Relaxed structures: In0.4375Ga0.5625As/Al0.375Ga0.625As0.8125P0.125Sb0.0625 on GaAs(001)

Each layer is strained to the substrate's lattice, and an alloy is one quasirandom cell.

Bulk Al0.375Ga0.625As0.8125P0.125Sb0.0625, strained in its (001) plane (6 Al, 13 As, 10 Ga, 2 P and 1 Sb atoms), relaxed in r2SCAN+rVV10:
32
Lattice="7.9917 0 0 0 7.9917 0 0 0 11.337" pbc="T T T"
Ga 0.001 3.998 0.735
Ga 0.001 7.99 0.732
Ga 3.995 4.079 0.792
Ga 3.995 7.907 0.791
As 1.996 4.01 2.179
As 5.997 4.012 2.181
As 1.996 7.976 2.176
As 5.997 7.975 2.176
Ga 2.045 1.993 3.58
Ga 5.946 1.994 3.577
Ga 2.024 5.996 3.602
Al 5.955 5.998 3.606
As 0 1.999 4.955
P 3.996 1.997 4.959
P 3.989 5.995 4.962
As 7.988 5.99 4.954
Ga 3.991 0.004 6.301
Al 3.991 3.994 6.297
Ga 0.003 7.978 6.346
Al 0.003 4.009 6.355
As 2.001 4.015 7.745
As 5.988 4.021 7.738
As 1.997 7.974 7.749
As 5.993 7.971 7.743
Ga 1.922 1.998 9.126
Al 6.09 2.001 9.103
Al 2.001 5.991 9.207
Al 5.991 5.993 9.204
Sb 4.002 1.996 10.629
As 7.991 1.998 10.629
As 0 5.994 10.631
As 3.996 5.994 10.632

A superlattice of the two layers (7 Al, 43 As, 31 Ga, 10 In, 4 P and 1 Sb atoms), relaxed in r2SCAN:
96
Lattice="7.9917 0 0 0 7.9917 0 0 0 35.08" pbc="T T T"
Ga 4.007 4.007 0.696
Ga 4.009 7.981 0.734
In 7.968 0.002 0.824
In 7.967 3.992 0.821
As 2.127 4.07 2.235
As 5.871 0.012 2.345
As 5.85 3.989 2.311
As 2.11 7.917 2.269
Ga 2.063 5.978 3.736
Ga 5.93 5.981 3.737
In 2.056 2.014 3.8
Ga 5.912 2.017 3.765
As 7.989 5.916 5.082
As 7.869 2.091 5.212
As 4 5.993 5.242
As 4.103 1.994 5.381
Ga 4.021 4.035 6.713
Ga 7.942 4.044 6.674
Ga 4.037 7.949 6.72
In 7.953 7.959 6.704
As 1.992 4.002 8.055
As 2.105 0.003 8.159
As 5.975 4.103 8.178
As 5.887 7.892 8.283
In 2.079 2.032 9.76
In 5.934 2.029 9.767
In 2.063 5.968 9.758
Ga 5.933 5.97 9.758
As 7.888 5.987 11.164
As 0.012 2.002 11.289
As 4.105 5.969 11.399
As 4.007 2.016 11.53
In 7.953 7.947 12.844
Ga 4.043 4.034 12.915
In 7.952 4.038 12.856
Ga 4.043 7.948 12.881
As 2.078 4.115 14.343
As 2.084 7.87 14.325
As 5.922 3.998 14.479
As 5.916 7.987 14.461
In 2.017 1.992 15.821
Ga 5.96 1.993 15.891
Ga 2.03 5.996 15.874
Ga 5.974 5.996 15.892
As 0.008 5.997 17.297
As 3.997 5.994 17.335
As 4.064 1.995 17.396
As 7.913 1.992 17.358
Ga 4.01 4.005 18.765
Ga 7.978 4.006 18.758
Ga 4.01 7.98 18.765
Ga 7.977 7.98 18.764
As 2.01 0.002 20.168
As 2.01 3.99 20.168
As 5.983 4.012 20.201
As 5.982 7.973 20.201
Ga 2.043 1.994 21.602
Ga 5.949 1.994 21.602
Ga 2.052 5.994 21.585
Al 5.939 5.995 21.627
As 0.01 5.987 22.944
As 0.001 1.998 22.981
P 3.995 1.998 22.987
P 3.986 5.992 22.994
Ga 3.989 0.003 24.335
Al 3.99 3.993 24.334
Al 0.007 4.016 24.371
Ga 0.006 7.967 24.361
As 1.994 4.017 25.778
As 5.998 4.023 25.768
As 1.989 7.97 25.782
As 6.002 7.967 25.773
Al 6.101 2.001 27.14
Ga 1.914 1.997 27.163
Al 1.993 5.99 27.248
Al 5.999 5.992 27.245
As 0.001 1.998 28.688
Sb 4.003 1.995 28.654
As 0.001 5.993 28.695
As 3.996 5.992 28.659
Ga 0.003 0 30.144
Ga 0.003 3.996 30.149
Ga 3.992 4.078 30.158
Ga 3.992 7.904 30.157
As 2.022 4.015 31.584
As 5.971 4.01 31.572
As 2.019 7.972 31.579
As 5.973 7.976 31.566
Ga 2.088 1.995 32.989
Ga 5.907 1.995 32.981
Ga 2.057 5.996 33.028
Al 5.93 5.996 32.995
As 7.991 1.995 34.269
As 7.971 5.994 34.292
P 4 1.99 34.44
P 4.014 6.002 34.424
